Relaxed structures from a DFT study of interstitial F in amorphous In-Ga-Zn oxide (In:Ga:Zn = 1:1:4)

They can include metastable forms and reference structures, such as a clean host or a free molecule. Learned potentials proposed many of the starting structures, and made any amorphous part.

A periodic cell (Ga12In12O84Zn48), relaxed in r2SCAN:
156
Lattice="12.4251 0 0 0 12.4251 0 0 0 12.4251" pbc="T T T"
O 7.742 5.852 0.1
Zn 5.568 1.717 0.221
Zn 3.827 4.513 0.37
Zn 5.743 9.639 0.471
Zn 10.744 3.285 0.571
O 2.2 10.861 0.565
O 2.035 3.589 0.676
O 10.027 10.152 0.676
Ga 1.161 12.399 0.724
O 5.512 3.698 0.828
Ga 10.653 8.457 0.8
Zn 7.505 4.06 0.917
O 11.206 5.138 1.018
O 11.764 12.249 1.031
In 0.868 5.634 1.064
O 0.042 8.399 1.116
O 4.354 8.4 1.11
O 2.927 6.085 1.172
O 4.734 11.343 1.208
O 8.926 0.204 1.445
O 7.256 9.11 1.46
Zn 7.63 7.15 1.558
Zn 8.46 10.642 1.594
O 9.611 7.279 1.731
O 6.108 1.41 2.147
Ga 10.591 0.62 2.214
O 1.604 0.929 2.171
O 10.704 2.413 2.223
Zn 3.462 10.144 2.182
Ga 2.057 2.699 2.304
Zn 4.502 0.403 2.518
O 8.103 4.466 2.694
Zn 10.76 6.01 2.724
In 4.108 7.011 2.694
Zn 5.48 3.197 2.795
Zn 7.605 0.558 2.974
O 3.712 2.348 3.032
O 0.365 6.461 3.01
O 6.248 6.913 2.985
In 0.629 8.574 3.265
O 2.79 8.641 3.318
Zn 6.598 9.022 3.294
O 7.748 11.046 3.325
Zn 9.375 3.284 3.399
O 1.127 3.708 3.501
O 0.663 10.667 3.507
O 3.651 11.585 3.713
Zn 1.784 12.167 3.844
O 11.004 8.894 3.912
O 10.627 0.136 3.956
Zn 7.114 5.434 4.012
O 8.149 1.828 4.332
Zn 1.5 5.469 4.306
O 3.398 5.83 4.261
O 9.866 6.104 4.406
O 5.807 3.929 4.554
O 5.388 9.294 4.75
In 11.385 10.806 4.7
Zn 0.11 2.649 4.756
Zn 3.228 2.253 4.914
O 10.697 3.24 4.868
Ga 9.835 7.871 4.9
O 8.117 8.701 4.878
O 1.527 1.227 5.077
Ga 8.116 10.659 5.056
Zn 9.825 1.404 5.212
Zn 4.798 11.646 5.297
Zn 6.556 2.216 5.403
In 3.389 8.82 5.357
Zn 10.965 5.039 5.602
O 4.826 1.283 5.686
O 6.743 11.696 5.711
O 1.284 8.619 5.763
In 4.628 5.15 5.878
O 6.911 6.013 5.93
O 0.409 5.645 6.005
O 9.653 10.704 6.065
In 6.445 8.074 6.185
O 3.164 3.609 6.439
O 4.453 7.283 6.37
O 12.41 11.535 6.42
O 3.325 10.664 6.49
O 10.524 7.834 6.626
Zn 8.024 4.789 6.848
Zn 0.086 7.489 6.751
O 0.238 2.824 6.874
Zn 1.363 10.237 6.863
O 10.223 1.223 7.03
In 0.946 0.895 7.122
O 7.335 2.975 7.116
Zn 4.135 2.012 7.346
O 9.859 4.834 7.262
In 1.418 4.448 7.516
Zn 6.891 11.376 7.523
Zn 10.772 11.871 7.504
Zn 9.273 9.132 7.569
O 7.191 9.372 7.667
Zn 10.94 3.166 7.775
Zn 8.595 1.771 7.983
O 2.765 0.813 8.133
O 4.888 5.093 8.161
Zn 4.03 6.924 8.242
Zn 3.671 11.497 8.225
Zn 6.129 3.634 8.596
O 2.338 6 8.636
In 10.477 6.309 8.642
O 7.998 0.072 8.726
O 12.111 4.674 8.778
O 12.19 7.596 8.795
O 1.149 10.17 8.786
O 10.275 10.479 8.794
O 5.479 11.482 8.83
O 9.019 7.709 8.929
O 4.291 8.641 8.9
O 12.311 0.384 8.965
O 5.128 2.051 9.011
O 9.841 2.531 9.316
Zn 11.836 9.405 9.367
In 6.025 9.531 9.639
O 7.346 4.562 9.72
Zn 3.531 4.717 9.668
Zn 6.217 0.589 9.781
Zn 2.828 9.46 9.766
Ga 9.029 11.444 9.81
O 2.399 3.215 9.928
Zn 3.432 1.553 9.991
Zn 1.197 6.903 9.953
Ga 1.014 11.752 10.031
Zn 11.237 1.476 10.178
O 2.855 11.409 10.217
Zn 8.891 3.741 10.465
O 8.013 10.149 10.549
Ga 11.933 4.589 10.598
O 10.198 5.266 10.56
Ga 8.616 8.375 10.581
O 6.817 7.885 10.758
In 6.408 5.905 10.911
O 9.981 0.057 11.051
O 2.123 8.227 11.091
O 12.285 10.503 11.085
O 4.35 5.706 11.201
O 4.916 10.149 11.29
O 1.043 0.667 11.445
O 6.886 1.067 11.435
O 11.878 2.922 11.394
O 0.738 5.674 11.388
Zn 1.442 2.604 11.508
O 10.118 7.905 11.516
O 3.972 0.978 11.773
Ga 3.847 11.536 11.927
Zn 3.527 7.377 12.119
Ga 10.971 11.319 12.109
Zn 8.565 1.16 12.227
O 8.887 3.09 12.315
Zn 9.745 6.052 12.309
Zn 1.111 9.373 12.287

A periodic cell (FGa12In12O84Zn48, charge -1), relaxed in r2SCAN:
157
Lattice="12.4251 0 0 0 12.4251 0 0 0 12.4251" pbc="T T T"
O 7.773 5.873 0.162
Zn 3.889 4.577 0.294
Zn 5.77 9.648 0.497
Zn 10.739 3.349 0.556
O 2.298 3.473 0.611
O 2.194 10.873 0.577
Ga 1.194 0.022 0.707
O 10.128 10.197 0.829
Zn 7.429 4.021 0.863
Ga 10.609 8.458 0.866
O 11.189 5.214 1.018
In 0.742 6.093 0.978
O 11.779 12.366 0.999
O 2.789 6.202 1.113
O 0.042 8.287 1.073
O 4.433 8.368 1.169
O 4.755 11.354 1.196
O 8.921 0.235 1.427
O 7.287 9.137 1.484
Zn 7.612 7.152 1.628
Zn 8.462 10.678 1.613
O 9.589 7.322 1.848
O 6.111 1.62 1.962
O 1.679 0.966 2.147
F 4.873 4.869 2.092
Ga 10.577 0.684 2.194
O 10.593 2.483 2.201
Zn 3.521 10.142 2.221
Ga 2.18 2.747 2.282
Zn 4.521 0.493 2.411
O 7.765 4.264 2.741
In 4.122 6.889 2.671
Zn 10.762 6.021 2.765
Zn 7.535 0.651 2.871
Zn 5.616 3.228 3.003
O 3.799 2.341 3.089
O 0.307 6.505 3.081
O 6.303 6.998 3.128
O 2.814 8.641 3.315
Zn 6.572 9.036 3.32
O 7.686 11.147 3.31
Zn 9.247 3.284 3.403
In 0.667 8.585 3.4
O 1.201 3.669 3.524
O 0.658 10.686 3.496
O 3.701 11.646 3.659
Zn 1.82 12.172 3.799
O 10.663 0.206 3.935
O 11.004 8.915 3.916
Zn 7.125 5.472 4.146
Zn 1.457 5.447 4.299
O 8.076 1.793 4.352
O 3.309 5.995 4.408
O 9.764 6.093 4.391
Zn 0.085 2.647 4.725
In 11.363 10.849 4.672
O 10.651 3.245 4.818
O 5.822 3.949 4.797
O 5.377 9.338 4.808
Zn 3.211 2.195 4.93
Ga 9.797 7.885 4.862
O 8.116 8.775 4.857
Ga 8.101 10.731 5.029
O 1.499 1.192 5.068
Zn 9.782 1.418 5.206
Zn 4.798 11.579 5.269
In 3.405 8.689 5.365
Zn 6.543 2.181 5.541
Zn 10.853 5.024 5.614
O 4.799 1.239 5.734
O 1.259 8.579 5.721
O 6.729 11.71 5.749
In 4.546 5.136 5.956
O 0.328 5.609 6.002
O 7.051 6.065 6.046
O 9.643 10.76 6.03
In 6.482 8.073 6.188
O 4.521 7.256 6.448
O 12.381 11.506 6.421
O 3.107 3.564 6.459
O 3.292 10.592 6.458
O 10.493 7.836 6.587
Zn 0.045 7.459 6.722
O 0.194 2.796 6.843
Zn 1.352 10.215 6.823
O 10.195 1.219 7.021
In 0.914 0.872 7.105
O 7.32 2.917 7.229
Zn 7.913 4.821 7.204
O 9.83 4.801 7.299
Zn 4.091 1.985 7.37
In 1.379 4.418 7.506
Zn 6.881 11.302 7.542
Zn 10.733 11.86 7.502
Zn 9.269 9.106 7.573
O 7.214 9.332 7.703
Zn 10.909 3.133 7.769
Zn 8.588 1.711 8.039
O 2.73 0.748 8.127
O 4.843 5.018 8.203
Zn 3.664 11.439 8.181
Zn 4.081 6.872 8.327
O 2.312 5.997 8.588
In 10.497 6.276 8.64
Zn 6.075 3.561 8.702
O 7.995 12.421 8.736
O 12.099 4.634 8.78
O 12.184 7.593 8.765
O 1.118 10.161 8.76
O 10.247 10.461 8.792
O 5.452 11.387 8.835
O 9.082 7.699 8.95
O 4.246 8.636 8.879
O 12.289 0.367 8.96
O 5.096 1.972 9.039
O 9.853 2.495 9.346
Zn 11.811 9.4 9.348
O 7.425 4.668 9.525
Zn 3.441 4.722 9.718
Zn 2.784 9.438 9.745
In 5.997 9.435 9.669
Zn 6.191 0.499 9.767
O 2.341 3.187 9.857
Zn 1.209 6.915 9.916
Ga 8.99 11.371 9.856
Zn 3.362 1.51 9.98
Ga 1.008 11.738 10.012
Zn 11.256 1.456 10.212
O 2.841 11.368 10.215
Zn 8.884 3.771 10.409
Ga 11.94 4.566 10.599
O 10.211 5.265 10.57
Ga 8.552 8.267 10.596
O 7.981 10.059 10.588
O 6.779 7.715 10.693
In 6.348 5.687 11.015
O 9.976 0.009 11.054
O 4.248 5.867 11.115
O 2.072 8.248 11.097
O 12.271 10.499 11.093
O 0.722 5.692 11.346
O 4.875 10.054 11.319
O 1.062 0.672 11.409
O 6.92 0.8 11.436
O 11.903 2.918 11.426
Zn 1.479 2.624 11.529
O 10.053 7.915 11.594
O 3.995 0.93 11.718
Ga 3.856 11.502 11.914
Zn 3.541 7.47 12.126
Ga 10.988 11.332 12.143
Zn 8.577 1.18 12.182
O 5.745 3.805 12.214
O 8.887 3.103 12.254
Zn 9.722 6.051 12.315
Zn 1.095 9.405 12.302
Zn 5.608 1.831 12.394

A periodic cell (FGa12In12O84Zn48, charge -1), relaxed in HSE06:
157
Lattice="12.4251 0 0 0 12.4251 0 0 0 12.4251" pbc="T T T"
O 7.776 5.878 0.16
Zn 3.888 4.569 0.3
Zn 5.741 9.645 0.512
O 2.32 3.444 0.62
Zn 10.748 3.368 0.565
O 2.185 10.873 0.575
Ga 1.19 0.018 0.707
Ga 10.604 8.468 0.84
O 10.121 10.201 0.806
Zn 7.443 4.028 0.867
O 11.199 5.235 1.013
In 0.732 6.14 0.962
O 0.028 8.289 1.049
O 11.777 12.363 0.997
O 2.773 6.2 1.117
O 4.405 8.365 1.178
O 4.736 11.346 1.193
O 8.929 0.24 1.432
O 7.275 9.148 1.482
Zn 7.614 7.17 1.613
Zn 8.468 10.676 1.621
O 9.591 7.344 1.836
O 6.101 1.606 1.975
O 1.669 0.961 2.147
F 4.856 4.868 2.101
Ga 10.581 0.692 2.19
O 10.59 2.485 2.201
Zn 3.503 10.142 2.226
Ga 2.175 2.738 2.288
Zn 4.515 0.483 2.41
In 4.103 6.892 2.67
O 7.758 4.256 2.75
Zn 10.782 6.072 2.754
Zn 7.543 0.654 2.875
Zn 5.593 3.222 3.003
O 3.786 2.328 3.096
O 0.328 6.535 3.069
O 6.287 6.998 3.102
O 2.814 8.638 3.339
Zn 6.58 9.018 3.325
O 7.698 11.15 3.315
Zn 9.243 3.274 3.41
In 0.678 8.592 3.443
O 1.202 3.661 3.527
O 0.666 10.68 3.521
O 3.7 11.643 3.666
Zn 1.82 12.181 3.804
O 10.686 0.214 3.926
O 11.021 8.928 3.933
Zn 7.08 5.474 4.125
Zn 1.457 5.445 4.28
O 8.077 1.789 4.362
O 3.313 5.98 4.393
O 9.804 6.12 4.387
Zn 0.09 2.649 4.735
In 11.366 10.862 4.669
O 10.653 3.247 4.826
O 5.799 3.954 4.802
O 5.385 9.314 4.812
Zn 3.208 2.192 4.938
Ga 9.806 7.902 4.867
O 8.121 8.776 4.86
Ga 8.093 10.725 5.029
O 1.498 1.191 5.087
Zn 9.794 1.416 5.2
Zn 4.792 11.597 5.279
In 3.418 8.705 5.374
Zn 6.546 2.2 5.551
Zn 10.853 5.032 5.609
O 4.802 1.251 5.745
O 1.276 8.576 5.734
O 6.72 11.683 5.761
In 4.52 5.133 5.949
O 0.336 5.611 5.998
O 7.067 6.078 6.025
O 9.645 10.777 6.003
In 6.481 8.065 6.181
O 4.518 7.25 6.431
O 12.385 11.513 6.419
O 3.09 3.573 6.464
O 3.3 10.589 6.464
O 10.499 7.856 6.585
Zn 0.043 7.459 6.722
Zn 1.357 10.22 6.823
O 0.201 2.795 6.859
O 10.195 1.218 7.019
In 0.909 0.874 7.116
O 7.337 2.933 7.232
Zn 7.932 4.828 7.169
O 9.845 4.82 7.304
Zn 4.075 1.991 7.377
In 1.367 4.429 7.495
Zn 10.723 11.85 7.48
Zn 9.261 9.085 7.584
Zn 6.886 11.274 7.553
O 7.209 9.305 7.698
Zn 10.909 3.138 7.766
Zn 8.597 1.706 8.042
O 2.723 0.744 8.124
O 4.841 5.015 8.178
Zn 3.666 11.443 8.193
Zn 4.071 6.873 8.306
O 2.311 5.986 8.584
Zn 6.083 3.571 8.69
In 10.506 6.269 8.659
O 7.997 12.416 8.732
O 12.109 4.639 8.787
O 12.176 7.591 8.768
O 1.122 10.162 8.759
O 10.237 10.458 8.783
O 5.456 11.372 8.842
O 9.081 7.671 8.948
O 4.243 8.63 8.881
O 12.3 0.37 8.966
O 5.106 1.975 9.029
O 9.859 2.502 9.343
Zn 11.816 9.41 9.338
O 7.409 4.659 9.562
Zn 3.448 4.721 9.703
In 5.982 9.424 9.675
Zn 6.192 0.497 9.762
Zn 2.784 9.43 9.759
O 2.361 3.182 9.88
Zn 1.202 6.901 9.913
Ga 8.985 11.365 9.85
Zn 3.378 1.515 9.98
Ga 1.01 11.739 10.015
Zn 11.254 1.456 10.21
O 2.836 11.36 10.214
Zn 8.889 3.773 10.415
Ga 11.945 4.56 10.602
O 10.223 5.261 10.571
Ga 8.537 8.257 10.578
O 7.973 10.047 10.557
O 6.771 7.703 10.681
O 9.972 -0.001 11.045
In 6.348 5.681 11.033
O 4.258 5.85 11.12
O 2.066 8.236 11.099
O 12.269 10.508 11.09
O 0.718 5.688 11.349
O 4.867 10.045 11.317
O 1.071 0.667 11.416
O 6.932 0.807 11.426
O 11.907 2.918 11.428
Zn 1.482 2.624 11.536
O 10.031 7.916 11.583
O 4.015 0.912 11.706
Ga 3.853 11.494 11.911
Zn 3.535 7.451 12.126
Ga 10.988 11.339 12.139
Zn 8.58 1.181 12.185
O 5.752 3.804 12.235
O 8.9 3.104 12.26
Zn 9.724 6.059 12.311
Zn 1.09 9.409 12.29
Zn 5.619 1.826 12.394

A periodic cell (Ga12In12O84Zn48), relaxed in HSE06:
156
Lattice="12.4251 0 0 0 12.4251 0 0 0 12.4251" pbc="T T T"
O 7.745 5.853 0.094
Zn 5.581 1.696 0.225
Zn 3.842 4.502 0.366
Zn 5.711 9.633 0.485
Zn 10.735 3.294 0.571
O 9.981 10.166 0.617
O 2.195 10.867 0.568
O 2.031 3.581 0.695
Ga 1.151 12.392 0.73
O 5.518 3.677 0.829
Ga 10.629 8.489 0.774
Zn 7.509 4.067 0.917
O 11.223 5.14 1.011
O 11.758 12.228 1.04
In 0.894 5.564 1.06
O 4.326 8.396 1.121
O 0.002 8.492 1.125
O 2.938 6.063 1.181
O 4.723 11.329 1.213
O 8.928 0.213 1.453
Zn 7.632 7.162 1.541
O 7.244 9.115 1.454
Zn 8.445 10.653 1.587
O 9.617 7.296 1.709
Ga 10.592 0.619 2.215
O 1.585 0.93 2.172
O 6.103 1.391 2.16
O 10.694 2.407 2.215
Zn 3.45 10.145 2.197
Ga 2.054 2.689 2.316
Zn 4.499 0.389 2.518
O 8.072 4.435 2.709
Zn 10.803 6.067 2.701
In 4.096 7.019 2.697
Zn 5.476 3.176 2.797
Zn 7.611 0.556 2.986
O 3.702 2.34 3.037
O 0.399 6.485 2.96
O 6.234 6.907 2.955
In 0.625 8.598 3.224
O 2.776 8.638 3.333
Zn 6.612 9.004 3.294
O 7.759 11.041 3.33
Zn 9.368 3.272 3.401
O 1.128 3.72 3.492
O 0.672 10.668 3.537
O 3.649 11.589 3.724
O 11.027 8.904 3.925
Zn 1.784 12.181 3.852
O 10.644 0.133 3.952
Zn 7.074 5.434 3.995
Zn 1.504 5.489 4.285
O 3.405 5.847 4.265
O 8.149 1.819 4.351
O 9.903 6.128 4.38
O 5.778 3.932 4.562
O 5.381 9.241 4.736
In 11.393 10.813 4.705
Zn 0.121 2.668 4.763
Zn 3.239 2.257 4.923
O 10.701 3.243 4.868
Ga 9.847 7.883 4.896
O 8.124 8.697 4.877
O 1.53 1.24 5.091
Ga 8.112 10.648 5.056
Zn 9.841 1.403 5.205
Zn 4.782 11.666 5.318
Zn 6.558 2.241 5.419
In 3.39 8.815 5.363
Zn 10.955 5.05 5.591
O 4.83 1.296 5.707
O 6.729 11.654 5.719
O 1.314 8.621 5.805
In 4.617 5.157 5.88
O 6.914 6.019 5.92
O 0.412 5.652 5.988
O 9.654 10.706 6.048
In 6.441 8.066 6.175
O 3.153 3.626 6.444
O 4.453 7.28 6.374
O 12.421 11.546 6.421
O 3.343 10.656 6.495
O 10.531 7.842 6.617
Zn 0.086 7.497 6.746
Zn 8.03 4.804 6.849
O 0.247 2.832 6.885
Zn 1.379 10.249 6.87
O 10.227 1.224 7.027
In 0.943 0.906 7.128
O 7.346 2.992 7.128
O 9.869 4.857 7.261
Zn 4.115 2.024 7.36
In 1.406 4.471 7.492
Zn 6.897 11.343 7.532
Zn 10.773 11.867 7.488
Zn 9.272 9.122 7.565
O 7.186 9.341 7.66
Zn 10.941 3.179 7.766
Zn 8.606 1.767 7.98
O 2.757 0.812 8.131
O 4.886 5.087 8.149
Zn 4.02 6.922 8.236
Zn 3.674 11.504 8.233
Zn 6.13 3.635 8.599
O 2.335 5.984 8.637
In 10.492 6.31 8.648
O 8 0.068 8.718
O 12.122 4.684 8.779
O 12.188 7.598 8.798
O 1.158 10.181 8.793
O 10.27 10.483 8.786
O 5.483 11.462 8.834
O 9.031 7.692 8.918
O 4.284 8.63 8.92
O 12.325 0.395 8.967
O 5.136 2.043 9.012
O 9.847 2.544 9.307
Zn 11.844 9.419 9.356
In 6.01 9.521 9.644
Zn 3.532 4.715 9.665
Zn 6.228 0.581 9.774
O 7.326 4.551 9.75
Zn 2.831 9.46 9.794
Ga 9.024 11.44 9.804
Zn 3.451 1.547 10.005
O 2.434 3.204 9.978
Zn 1.191 6.892 9.956
Ga 1.016 11.759 10.033
Zn 11.232 1.479 10.171
O 2.854 11.416 10.221
Zn 8.9 3.754 10.46
O 8.004 10.137 10.51
Ga 11.938 4.585 10.596
O 10.211 5.27 10.555
Ga 8.612 8.371 10.555
O 6.821 7.873 10.732
In 6.411 5.908 10.918
O 9.977 0.056 11.039
O 2.111 8.219 11.101
O 12.28 10.517 11.079
O 4.365 5.702 11.203
O 4.902 10.14 11.29
O 6.886 1.008 11.448
O 11.878 2.925 11.391
O 0.742 5.66 11.395
O 1.037 0.662 11.459
Zn 1.437 2.596 11.52
O 10.104 7.908 11.503
O 3.973 0.964 11.79
Ga 3.843 11.53 11.934
Zn 3.514 7.36 12.128
Ga 10.968 11.33 12.1
Zn 8.564 1.158 12.228
O 8.884 3.088 12.307
Zn 9.757 6.063 12.304
Zn 1.104 9.385 12.275

A periodic cell (Ga12In12O84Zn48), relaxed in r2SCAN:
156
Lattice="12.4251 0 0 0 12.4251 0 0 0 12.4251" pbc="T T T"
O 7.739 5.857 0.108
Zn 5.567 1.737 0.207
Zn 3.793 4.52 0.371
Zn 5.75 9.653 0.481
Zn 10.779 3.316 0.579
O 2.121 3.515 0.637
O 2.189 10.852 0.565
Ga 1.175 12.413 0.713
O 5.514 3.722 0.829
Ga 10.658 8.426 0.831
O 10.123 10.149 0.774
Zn 7.509 4.059 0.931
O 11.193 5.189 1.015
In 0.776 5.982 1.019
O 11.775 12.298 1.005
O 0.079 8.25 1.074
O 4.367 8.399 1.115
O 2.878 6.114 1.161
O 4.723 11.348 1.197
O 8.941 0.196 1.44
O 7.269 9.121 1.458
Zn 7.628 7.155 1.565
Zn 8.496 10.629 1.609
O 9.596 7.298 1.785
O 6.11 1.411 2.129
Ga 10.603 0.638 2.207
O 1.617 0.922 2.173
O 10.709 2.431 2.222
Zn 3.458 10.142 2.176
Ga 2.068 2.705 2.28
Zn 4.492 0.409 2.509
O 8.149 4.503 2.689
Zn 10.694 5.965 2.745
In 4.101 6.999 2.685
Zn 5.464 3.195 2.785
Zn 7.604 0.556 2.957
O 3.717 2.328 3.033
O 6.244 6.917 2.986
O 0.333 6.469 3.079
O 2.801 8.636 3.324
Zn 6.603 9.02 3.294
O 7.758 11.049 3.328
Zn 9.378 3.281 3.406
In 0.644 8.555 3.383
O 0.655 10.655 3.499
O 1.174 3.655 3.551
O 3.655 11.572 3.706
Zn 1.786 12.155 3.834
O 10.999 8.9 3.919
O 10.65 0.162 3.951
Zn 7.12 5.435 4.005
O 3.404 5.811 4.248
O 8.15 1.828 4.318
Zn 1.505 5.431 4.297
O 9.858 6.094 4.444
O 5.821 3.928 4.54
In 11.372 10.82 4.692
Zn 0.107 2.614 4.765
O 5.404 9.302 4.757
Zn 3.2 2.257 4.904
O 10.702 3.233 4.874
Ga 9.835 7.87 4.906
O 8.118 8.701 4.881
O 1.527 1.191 5.091
Ga 8.107 10.66 5.062
Zn 9.817 1.403 5.216
Zn 4.797 11.657 5.29
Zn 6.553 2.209 5.394
In 3.409 8.825 5.358
Zn 10.987 5.027 5.612
O 4.82 1.282 5.671
O 1.28 8.606 5.739
O 6.74 11.703 5.718
In 4.631 5.14 5.868
O 6.914 6.007 5.928
O 0.424 5.63 6.018
O 9.647 10.713 6.062
In 6.453 8.067 6.187
O 3.17 3.601 6.437
O 4.459 7.277 6.357
O 12.4 11.519 6.421
O 3.316 10.657 6.49
O 10.53 7.839 6.629
Zn 8.037 4.777 6.822
Zn 0.092 7.469 6.755
O 0.242 2.805 6.885
Zn 1.358 10.227 6.854
O 10.217 1.219 7.031
In 0.948 0.875 7.13
O 7.342 2.968 7.106
Zn 4.136 2 7.334
O 9.864 4.821 7.266
In 1.428 4.422 7.535
Zn 6.89 11.376 7.529
Zn 10.765 11.867 7.506
Zn 9.275 9.13 7.572
O 7.195 9.369 7.671
Zn 10.943 3.153 7.781
Zn 8.594 1.766 7.993
O 2.771 0.798 8.136
O 4.895 5.092 8.155
Zn 4.043 6.917 8.232
Zn 3.675 11.484 8.228
Zn 6.137 3.632 8.585
O 2.346 6.001 8.626
In 10.479 6.299 8.638
O 7.998 0.066 8.734
O 12.112 4.669 8.78
O 12.191 7.593 8.789
O 1.143 10.156 8.778
O 10.27 10.475 8.797
O 5.481 11.477 8.84
O 9.035 7.71 8.938
O 4.291 8.641 8.884
O 12.306 0.366 8.969
O 5.131 2.05 8.996
O 9.847 2.517 9.326
Zn 11.829 9.401 9.359
In 6.023 9.523 9.639
O 7.341 4.539 9.739
Zn 3.537 4.72 9.666
Zn 6.211 0.593 9.79
Zn 2.819 9.438 9.753
Ga 9.026 11.437 9.818
O 2.382 3.223 9.875
Zn 1.205 6.902 9.932
Zn 3.428 1.567 9.973
Ga 1.016 11.738 10.03
Zn 11.246 1.467 10.19
O 2.852 11.378 10.213
Zn 8.894 3.727 10.474
Ga 11.934 4.585 10.6
O 10.197 5.262 10.557
Ga 8.608 8.365 10.586
O 8.016 10.143 10.569
O 6.812 7.868 10.743
In 6.404 5.887 10.921
O 9.984 0.04 11.061
O 2.125 8.217 11.094
O 12.285 10.486 11.093
O 4.346 5.706 11.203
O 4.917 10.129 11.294
O 1.065 0.664 11.426
O 6.903 1.104 11.426
O 11.889 2.921 11.398
O 0.729 5.691 11.373
Zn 1.459 2.611 11.492
O 10.095 7.906 11.55
O 4.003 0.962 11.728
Ga 3.851 11.527 11.909
Zn 3.552 7.387 12.111
Ga 10.98 11.314 12.122
Zn 8.576 1.171 12.234
O 8.908 3.101 12.334
Zn 9.723 6.042 12.301
Zn 1.112 9.367 12.289
